Relaxed structures: Pm-3m Ca3SnO(100) on Pm-3m BaSnO3(100)

4 cells of Ca3SnO(100) on 5 of BaSnO3(100), with [010] along [012]; the film is strained by −4.1% and −4.1% in the plane and +3.0% along its normal. The learned potential PET-MAD placed the film on the substrate, for up to three pairs of terminations. DFT then relaxed up to 6 Å on each side of the interface, with the rest of the substrate held and the rest of the film rigid, and the same atoms of each slab alone.

The interface (25 Ba, 60 Ca, 95 O and 45 Sn atoms), relaxed in r2SCAN+rVV10:
225
Lattice="4.1233 8.2465 0 -8.2465 4.1233 0 0 0 60.48" pbc="T T F"
O -2.065 2.06 7.666
O -6.188 6.183 7.666
O -2.065 6.183 7.666
O 2.059 6.183 7.666
O -2.065 10.307 7.666
Ba -8.245 4.122 7.791
Ba -4.122 4.122 7.791
Ba 0.001 4.122 7.791
Ba -4.122 8.245 7.791
Ba 0.001 8.245 7.791
Sn -2.063 2.059 9.705
O 0 2.06 9.727
O -6.184 4.122 9.727
O -2.061 4.122 9.727
Sn -6.186 6.183 9.705
O -4.123 6.183 9.727
Sn -2.063 6.183 9.705
O 0 6.183 9.727
Sn 2.061 6.183 9.705
O -6.184 8.245 9.727
O -2.061 8.245 9.727
O 2.062 8.245 9.727
O -4.123 10.307 9.727
Sn -2.063 10.306 9.705
O 0 10.307 9.727
O -2.063 2.062 11.776
Ba -4.126 4.12 11.805
Ba -0.003 4.12 11.805
O -6.186 6.185 11.776
O -2.063 6.185 11.776
O 2.061 6.185 11.776
Ba -4.126 8.244 11.805
Ba -0.002 8.244 11.805
Ba 4.121 8.244 11.805
O -2.063 10.309 11.776
O -4.123 2.062 13.839
Sn -2.062 2.062 13.839
O 0 2.062 13.839
O -6.185 4.123 13.839
O -2.062 4.123 13.839
O 2.062 4.123 13.839
Sn -6.185 6.185 13.839
O -4.123 6.185 13.839
Sn -2.062 6.185 13.839
O 0 6.185 13.839
Sn 2.062 6.185 13.839
O -2.062 8.247 13.839
O 2.062 8.246 13.839
O -4.123 10.308 13.839
Sn -2.062 10.308 13.839
Ba 0 0 15.901
O -2.062 2.062 15.901
Ba -4.123 4.123 15.901
Ba 0 4.123 15.901
O -6.185 6.185 15.901
O -2.062 6.185 15.901
O 2.062 6.185 15.901
Ba -4.123 8.246 15.901
Ba 0 8.246 15.901
O -2.062 10.308 15.901
O -4.123 2.062 17.963
Sn -2.062 2.062 17.963
O 0 2.062 17.963
O -6.185 4.123 17.963
O -2.062 4.123 17.963
O 2.062 4.123 17.963
Sn -6.185 6.185 17.963
O -4.123 6.185 17.963
Sn -2.062 6.185 17.963
O 0 6.185 17.963
Sn 2.062 6.185 17.963
O -2.062 8.247 17.963
O 2.062 8.246 17.963
O -4.123 10.308 17.963
Sn -2.062 10.308 17.963
Ba 0 0 20.024
O -2.062 2.062 20.024
Ba -4.123 4.123 20.024
Ba 0 4.123 20.024
O -6.185 6.185 20.024
O -2.062 6.185 20.024
O 2.062 6.185 20.024
Ba -4.123 8.246 20.024
Ba 0 8.246 20.024
O -2.062 10.308 20.024
O -6.171 8.247 22.041
O -4.13 2.08 22.113
Sn -2.059 2.063 22.073
O 0.014 2.067 22.108
O -2.047 4.124 22.094
Sn -6.168 6.2 22.101
O -4.118 6.181 22.11
Sn -2.067 6.19 22.097
O -0.013 6.186 22.079
Sn 2.049 6.181 22.067
O -2.071 8.245 22.077
O 2.053 8.249 22.072
O -4.135 10.314 22.093
Sn -2.078 10.308 22.102
O -6.191 4.139 22.164
Ba -0.004 4.091 24.02
O -2.039 2.048 24.135
Ba -4.15 4.105 24.125
O 2.01 6.116 24.118
Ba 4.085 8.208 24.102
Ba -0.013 8.322 24.067
O -2.057 6.225 24.195
O -6.106 6.391 24.212
Ba -4.096 8.285 24.155
O -2.123 10.205 24.175
O -6.25 4.141 25.882
O -1.741 4.23 26.066
Sn -2.072 2.17 26.208
O -4.079 2.266 26.201
Sn 1.89 6.123 26.243
O -1.671 8.145 26.163
O -4.352 10.453 26.213
O -0.02 2.017 26.32
Sn -6.183 6.081 26.288
Sn -2.055 6.206 26.326
O 1.974 8.387 26.419
Sn -2.172 10.271 26.354
O -4.038 6.025 26.653
O -6.164 8.001 26.878
Ca 4.062 8.269 27.626
Ca 0.051 8.455 27.78
Ca -4.272 3.967 27.905
Ca -0.203 3.958 27.871
O -0.942 6.202 28.032
O -2.196 2.578 28.214
O -6.234 5.383 28.289
Ca -4.995 7.398 28.825
Ca -0.63 6.429 30.278
Ca -2.326 2.448 30.382
Ca -6.571 4.686 30.459
Sn 2.596 7.473 30.483
Sn -1.435 9.709 30.511
Sn 0.651 3.533 30.881
Sn -3.53 5.438 30.851
Ca -2.532 7.619 33.017
Ca -3.543 10.657 32.98
Ca -0.42 1.409 33.141
O -2.498 2.405 33.101
Ca -4.574 3.459 33.107
O -6.634 4.495 33.117
Ca -1.465 4.519 33.142
Ca 1.652 5.544 33.065
Ca -5.561 6.607 33.107
Ca 0.586 8.596 33.063
O -0.452 6.583 33.171
O -4.549 8.651 33.327
Ca -2.502 2.445 35.565
Sn 0.59 3.476 35.565
Ca -6.626 4.506 35.565
Sn -3.533 5.537 35.565
Ca -0.441 6.568 35.565
Sn 2.652 7.599 35.565
Ca -4.564 8.63 35.565
Sn -1.472 9.661 35.565
Ca -0.441 1.414 38.041
O -2.502 2.445 38.041
Ca -4.564 3.476 38.041
O -6.626 4.506 38.041
Ca -1.472 4.506 38.041
Ca 1.621 5.537 38.041
Ca -5.595 6.568 38.041
O -0.441 6.568 38.041
Ca -2.502 7.599 38.041
O -4.564 8.63 38.041
Ca 0.59 8.63 38.041
Ca -3.533 10.691 38.041
Ca -2.502 2.445 40.518
Sn 0.59 3.476 40.518
Ca -6.626 4.506 40.518
Sn -3.533 5.537 40.518
Ca -0.441 6.568 40.518
Sn 2.652 7.599 40.518
Ca -4.564 8.63 40.518
Sn -1.472 9.661 40.518
Ca -0.441 1.414 42.994
O -2.502 2.445 42.994
Ca -4.564 3.476 42.994
O -6.626 4.506 42.994
Ca -1.472 4.506 42.994
Ca 1.621 5.537 42.994
Ca -5.595 6.568 42.994
O -0.441 6.568 42.994
Ca -2.502 7.599 42.994
O -4.564 8.63 42.994
Ca 0.59 8.63 42.994
Ca -3.533 10.691 42.994
Ca -2.502 2.445 45.47
Sn 0.59 3.476 45.47
Ca -6.626 4.506 45.47
Sn -3.533 5.537 45.47
Ca -0.441 6.568 45.47
Sn 2.652 7.599 45.47
Ca -4.564 8.63 45.47
Sn -1.472 9.661 45.47
Ca -0.437 1.425 47.949
Ca -4.56 3.487 47.949
Ca 1.614 5.527 47.927
O -0.452 6.549 47.892
Ca -2.509 7.589 47.927
O -4.575 8.611 47.892
Ca 0.589 8.629 47.856
Ca -3.534 10.691 47.856
O -2.495 2.464 47.952
O -6.619 4.526 47.952
Ca -1.472 4.507 48.026
Ca -5.595 6.569 48.026
Sn 2.66 7.617 50.204
Sn -1.464 9.679 50.204
Ca -0.363 6.727 50.423
Ca -4.487 8.789 50.423
Ca -2.585 2.282 50.457
Ca -6.709 4.343 50.457
Sn 0.587 3.472 50.564
Sn -3.536 5.534 50.564
Ca -1.39 4.673 52.777
Ca 1.88 6.066 52.773
O -0.45 6.563 52.776
Ca -5.513 6.735 52.777
Ca -2.243 8.127 52.773
O -4.574 8.624 52.776

The strained slab of Pm-3m Ca3SnO(100) alone (60 Ca, 20 O and 20 Sn atoms), relaxed in r2SCAN+rVV10:
100
Lattice="4.1233 8.2465 0 -8.2465 4.1233 0 0 0 38.4" pbc="T T F"
Ca -0.253 1.982 7.006
O -2.574 2.492 6.967
Ca -4.375 4.043 7.006
O -6.697 4.554 6.967
Ca 0.606 8.852 7.029
Ca -3.517 10.914 7.029
Sn 2.573 7.631 9.193
Sn -1.55 9.693 9.193
Ca -2.491 2.657 9.314
Ca -6.614 4.72 9.313
Ca -0.599 6.441 9.286
Ca -4.722 8.503 9.286
Sn 0.529 3.544 9.556
Sn -3.594 5.605 9.556
Ca 0.518 8.673 11.706
Ca -3.606 10.735 11.704
Ca -0.514 1.456 11.807
O -2.583 2.472 11.825
Ca -4.638 3.517 11.807
O -6.706 4.534 11.825
Ca 1.551 5.586 11.789
O -0.504 6.63 11.792
Ca -2.572 7.648 11.789
O -4.627 8.691 11.791
Ca -1.542 4.554 11.871
Ca -5.665 6.615 11.87
Ca -2.573 2.491 14.248
Sn 0.519 3.521 14.248
Ca -6.696 4.552 14.248
Sn -3.604 5.583 14.248
Ca -0.511 6.614 14.248
Sn 2.581 7.645 14.248
Ca -4.635 8.675 14.248
Sn -1.542 9.706 14.248
Ca -0.511 1.46 16.724
O -2.573 2.491 16.724
Ca -4.635 3.521 16.724
O -6.696 4.552 16.724
Ca -1.542 4.552 16.724
Ca 1.55 5.583 16.724
Ca -5.665 6.614 16.724
O -0.511 6.614 16.724
Ca -2.573 7.645 16.724
O -4.635 8.675 16.724
Ca 0.519 8.675 16.724
Ca -3.604 10.737 16.724
Ca -2.573 2.491 19.2
Sn 0.519 3.521 19.2
Ca -6.696 4.552 19.2
Sn -3.604 5.583 19.2
Ca -0.511 6.614 19.2
Sn 2.581 7.645 19.2
Ca -4.635 8.675 19.2
Sn -1.542 9.706 19.2
Ca -0.511 1.46 21.676
O -2.573 2.491 21.676
Ca -4.635 3.521 21.676
O -6.696 4.552 21.676
Ca -1.542 4.552 21.676
Ca 1.55 5.583 21.676
Ca -5.665 6.614 21.676
O -0.511 6.614 21.676
Ca -2.573 7.645 21.676
O -4.635 8.675 21.676
Ca 0.519 8.675 21.676
Ca -3.604 10.737 21.676
Ca -2.573 2.491 24.152
Sn 0.519 3.521 24.152
Ca -6.696 4.552 24.152
Sn -3.604 5.583 24.152
Ca -0.511 6.614 24.152
Sn 2.581 7.645 24.152
Ca -4.635 8.675 24.152
Sn -1.542 9.706 24.152
Ca 0.518 8.675 26.539
Ca -3.605 10.736 26.539
Ca -0.508 1.471 26.631
O -2.566 2.51 26.635
Ca -4.631 3.533 26.631
O -6.689 4.572 26.635
Ca 1.544 5.573 26.609
O -0.523 6.595 26.575
Ca -2.579 7.635 26.609
O -4.646 8.657 26.575
Ca -1.542 4.553 26.709
Ca -5.666 6.615 26.709
Sn 2.589 7.663 28.887
Sn -1.534 9.725 28.887
Ca -2.656 2.327 29.14
Ca -6.779 4.389 29.14
Ca -0.434 6.773 29.106
Ca -4.557 8.835 29.106
Sn 0.516 3.518 29.247
Sn -3.607 5.58 29.247
Ca -1.461 4.719 31.46
Ca 1.81 6.111 31.456
O -0.521 6.609 31.458
Ca -5.584 6.781 31.46
Ca -2.314 8.173 31.456
O -4.644 8.67 31.458
